Relaxed surfaces of V2ScSi2Hf (P4mm)

Miller indices refer to the conventional cell with roughly a = 3.7 Å, c = 7.1 Å. A slab's termination, or an adsorbate's site, needn't be the most stable one. Unless it was free, the lattice is the bulk crystal's, which may come from another functional.

A (001) slab (1 Hf, 1 Sc, 2 Si and 2 V atoms), relaxed in RPBE with the first 2 atoms held:
6
Lattice="3.7241 0 0 0 3.7241 0 0 0 20.1139" pbc="T T F"
V 1.862 0 10.093
V 0 1.862 10.093
Sc 0 0 7.594
Si 1.862 1.862 8.317
Si 0 0 11.859
Hf 1.862 1.862 12.442

A (001) slab with O added as an adsorbate (2 Hf, 1 O, 2 Sc, 4 Si and 4 V atoms), relaxed in RPBE with the first 8 atoms held:
13
Lattice="3.7241 3.7241 0 -3.7241 3.7241 0 0 0 20.1139" pbc="T T F"
Sc 0 0 6.344
Sc 0 3.724 6.344
Si -1.862 1.862 7.067
Si 1.862 1.862 7.067
V 0 1.862 8.843
V -1.862 3.724 8.843
V 1.862 3.724 8.843
V 0 5.586 8.843
Si 0 3.893 10.606
Si 0 7.28 10.606
Hf -1.577 1.862 11.514
Hf 1.577 1.862 11.514
O 0 1.862 12.772

A (001) slab (2 Hf, 2 Sc, 4 Si and 4 V atoms), relaxed in RPBE with the first 8 atoms held:
12
Lattice="3.7241 3.7241 0 -3.7241 3.7241 0 0 0 20.1139" pbc="T T F"
Sc 0 0 6.344
Sc 0 3.724 6.344
Si -1.862 1.862 7.067
Si 1.862 1.862 7.067
V 0 1.862 8.843
V -1.862 3.724 8.843
V 1.862 3.724 8.843
V 0 5.586 8.843
Si 0 0.002 10.613
Si 0 3.722 10.613
Hf -1.862 1.862 11.205
Hf 1.862 1.862 11.205
